Relaxed structures: P63mc GaN(10-10) on R-3c Ga2O3(01-12)

3 cells of GaN(10-10) on 2 of Ga2O3(01-12), with [0001] along [01-1-1]; the film is strained by +4.4% and +2.6% in the plane and −2.1% along its normal. The learned potential PET-MAD placed the film on the substrate, for up to three pairs of terminations. DFT then relaxed up to 6 Å on each side of the interface, with the rest of the substrate held and the rest of the film rigid, and the same atoms of each slab alone.

The interface (82 Ga, 42 N and 60 O atoms), relaxed in r2SCAN+rVV10:
184
Lattice="0 5.3197 0 -9.971 0 0 0 0 50.4" pbc="T T F"
O -8.208 0.865 7.451
O -3.223 0.865 7.451
O -9.237 3.525 7.452
O -4.252 3.525 7.452
Ga -7.651 2.64 7.877
Ga -2.666 2.64 7.877
Ga -9.793 5.299 7.876
Ga -4.808 5.299 7.876
O -5.942 1.434 8.441
O -0.957 1.434 8.441
O -6.517 4.095 8.44
O -1.532 4.095 8.44
Ga -7.432 0.275 9.252
Ga -2.447 0.275 9.252
Ga -5.028 2.933 9.252
Ga -0.043 2.933 9.252
O -8.258 2.186 9.684
O -3.272 2.186 9.684
O -9.186 4.846 9.683
O -4.201 4.846 9.683
O -6.71 0.429 11.037
O -1.725 0.429 11.037
O -5.751 3.087 11.036
O -0.766 3.087 11.036
Ga -7.48 2.326 11.408
Ga -2.495 2.326 11.408
Ga -9.968 4.985 11.406
Ga -4.983 4.985 11.406
O -8.991 1.133 12.165
O -4.005 1.133 12.165
O -8.458 3.793 12.165
O -3.473 3.793 12.165
Ga -4.986 2.605 12.93
Ga 0 2.605 12.93
Ga -7.478 5.265 12.93
Ga -2.493 5.265 12.93
O -6.722 1.842 13.267
O -1.736 1.842 13.267
O -5.742 4.502 13.267
O -0.756 4.502 13.267
O -8.235 0.101 14.694
O -3.249 0.101 14.694
O -9.215 2.76 14.694
O -4.229 2.76 14.694
Ga -7.478 1.997 15.032
Ga -2.493 1.997 15.032
Ga -4.986 4.657 15.032
Ga 0 4.657 15.032
O -5.966 0.809 15.796
O -0.98 0.809 15.796
O -6.498 3.469 15.796
O -1.513 3.469 15.796
Ga -4.986 2.281 16.56
Ga 0 2.281 16.56
Ga -7.478 4.941 16.56
Ga -2.493 4.941 16.56
O -8.235 1.518 16.898
O -3.249 1.518 16.898
O -9.215 4.178 16.898
O -4.229 4.178 16.898
O -5.742 2.437 18.326
O -0.756 2.437 18.326
O -6.722 5.097 18.326
O -1.736 5.097 18.326
Ga -7.478 1.674 18.663
Ga -2.493 1.674 18.663
Ga -4.986 4.333 18.663
Ga 0 4.333 18.663
O -8.995 0.487 19.389
O -4 0.473 19.404
O -8.463 3.144 19.408
O -3.472 3.144 19.416
Ga -4.973 1.947 20.151
Ga -0.02 1.95 20.159
Ga -7.492 4.604 20.172
Ga -2.495 4.603 20.213
O -6.696 1.194 20.503
O -1.738 1.18 20.547
O -5.753 3.854 20.559
O -0.755 3.856 20.585
O -9.208 2.023 21.857
O -4.214 2.024 21.871
O -8.223 4.822 21.905
O -3.266 4.745 21.964
Ga -7.492 1.293 22.227
Ga -2.49 1.266 22.331
Ga -9.939 4.132 22.341
Ga -5.031 4.075 22.305
O -6.598 2.723 23.119
O -6.075 0.159 23.183
O -1.046 0.163 23.187
O -1.58 2.768 23.181
Ga -9.917 1.732 23.607
Ga -4.973 1.693 23.592
O -9.175 3.443 23.954
O -4.388 3.437 24.012
Ga -2.648 4.15 24.009
Ga -7.47 4.209 24.116
O -3.379 0.843 24.181
O -8.515 0.748 24.414
N -6.459 4.229 25.929
Ga -2.921 0.83 26.038
N -2.812 4.207 26.008
Ga -9.444 0.711 26.18
Ga -6.345 0.758 26.327
N -9.576 4.239 26.494
Ga -4.614 3.554 26.605
N -1.247 1.533 26.766
N -4.638 1.55 26.761
Ga -1.244 3.513 26.918
N -7.889 1.57 27.023
Ga -7.964 3.513 27.021
N -4.621 4.184 28.579
Ga -1.275 0.827 28.668
Ga -4.592 0.855 28.696
Ga -7.928 0.84 28.83
N -1.33 4.176 28.788
N -7.88 4.193 28.852
N -2.948 1.525 29.52
N -9.613 1.531 29.56
N -6.226 1.53 29.572
Ga -9.608 3.534 29.582
Ga -6.219 3.522 29.58
Ga -2.979 3.528 29.554
Ga -9.589 0.858 31.396
Ga -6.265 0.858 31.396
Ga -2.941 0.858 31.396
N -9.589 4.184 31.416
N -6.266 4.184 31.416
N -2.942 4.184 31.416
N -7.927 1.524 32.255
N -4.603 1.524 32.255
N -1.279 1.524 32.255
Ga -7.927 3.518 32.275
Ga -4.604 3.518 32.275
Ga -1.28 3.518 32.275
Ga -7.927 0.858 34.094
Ga -4.603 0.858 34.094
Ga -1.28 0.858 34.094
N -7.927 4.184 34.114
N -4.604 4.184 34.114
N -1.28 4.184 34.114
N -9.588 1.524 34.952
N -6.265 1.524 34.952
N -2.941 1.524 34.952
Ga -9.589 3.518 34.973
Ga -6.266 3.518 34.973
Ga -2.942 3.518 34.973
Ga -9.589 0.858 36.792
Ga -6.265 0.858 36.792
Ga -2.941 0.858 36.792
N -9.589 4.184 36.812
N -6.266 4.184 36.812
N -2.942 4.184 36.812
N -7.927 1.524 37.65
N -4.603 1.524 37.65
N -1.279 1.524 37.65
Ga -7.927 3.518 37.67
Ga -4.604 3.518 37.67
Ga -1.28 3.518 37.67
Ga -7.927 0.875 39.499
Ga -4.604 0.875 39.499
Ga -1.28 0.875 39.499
N -7.927 4.189 39.519
N -4.603 4.189 39.519
N -1.279 4.189 39.519
N -9.59 1.519 40.335
N -6.267 1.519 40.335
N -2.943 1.519 40.335
Ga -9.59 3.498 40.317
Ga -6.266 3.498 40.317
Ga -2.943 3.498 40.317
N -9.59 4.214 42.232
N -6.267 4.214 42.232
N -2.943 4.214 42.232
Ga -9.588 0.889 42.262
Ga -6.264 0.889 42.262
Ga -2.94 0.889 42.262
Ga -7.928 3.368 42.757
Ga -4.605 3.368 42.757
Ga -1.281 3.368 42.757
N -7.926 1.554 42.952
N -4.602 1.554 42.952
N -1.278 1.554 42.952

The strained slab of P63mc GaN(10-10) alone (42 Ga and 42 N atoms), relaxed in r2SCAN+rVV10:
84
Lattice="0 5.3197 0 -9.971 0 0 0 0 30.24" pbc="T T F"
N -9.581 4.21 6.716
N -6.258 4.21 6.716
N -2.934 4.209 6.716
Ga -9.581 0.705 6.893
Ga -6.258 0.705 6.893
Ga -2.934 0.705 6.894
N -7.919 1.548 7.426
N -4.596 1.548 7.426
N -1.272 1.548 7.426
Ga -7.919 3.545 7.393
Ga -4.596 3.544 7.393
Ga -1.272 3.544 7.393
Ga -7.919 0.831 9.335
Ga -4.596 0.831 9.335
Ga -1.272 0.831 9.335
N -7.919 4.174 9.328
N -4.596 4.174 9.328
N -1.272 4.174 9.328
N -9.581 1.523 10.138
N -6.258 1.523 10.138
N -2.934 1.523 10.138
Ga -9.581 3.528 10.153
Ga -6.258 3.528 10.153
Ga -2.934 3.528 10.153
Ga -9.581 0.851 11.984
Ga -6.257 0.851 11.984
Ga -2.933 0.851 11.984
N -9.581 4.178 12.004
N -6.258 4.178 12.004
N -2.934 4.178 12.004
N -7.919 1.517 12.842
N -4.595 1.517 12.842
N -1.271 1.517 12.842
Ga -7.92 3.511 12.863
Ga -4.596 3.511 12.863
Ga -1.272 3.511 12.863
Ga -7.919 0.851 14.682
Ga -4.595 0.851 14.682
Ga -1.272 0.851 14.682
N -7.92 4.178 14.702
N -4.596 4.178 14.702
N -1.272 4.178 14.702
N -9.581 1.517 15.54
N -6.257 1.517 15.54
N -2.933 1.517 15.54
Ga -9.581 3.511 15.56
Ga -6.258 3.511 15.56
Ga -2.934 3.511 15.56
Ga -9.581 0.851 17.379
Ga -6.257 0.851 17.379
Ga -2.933 0.851 17.379
N -9.581 4.178 17.399
N -6.258 4.178 17.399
N -2.934 4.178 17.399
N -7.919 1.517 18.238
N -4.595 1.517 18.238
N -1.271 1.517 18.238
Ga -7.92 3.511 18.258
Ga -4.596 3.511 18.258
Ga -1.272 3.511 18.258
Ga -7.92 0.868 20.087
Ga -4.596 0.868 20.087
Ga -1.272 0.868 20.087
N -7.919 4.182 20.106
N -4.595 4.182 20.106
N -1.271 4.182 20.106
N -9.582 1.512 20.922
N -6.259 1.512 20.922
N -2.935 1.512 20.922
Ga -9.582 3.491 20.904
Ga -6.258 3.491 20.904
Ga -2.935 3.491 20.904
Ga -9.58 0.882 22.85
Ga -6.256 0.882 22.85
Ga -2.933 0.882 22.85
N -9.582 4.207 22.82
N -6.259 4.207 22.82
N -2.935 4.207 22.82
Ga -7.92 3.361 23.344
Ga -4.597 3.361 23.344
Ga -1.273 3.361 23.344
N -7.918 1.547 23.54
N -4.594 1.547 23.54
N -1.27 1.547 23.54
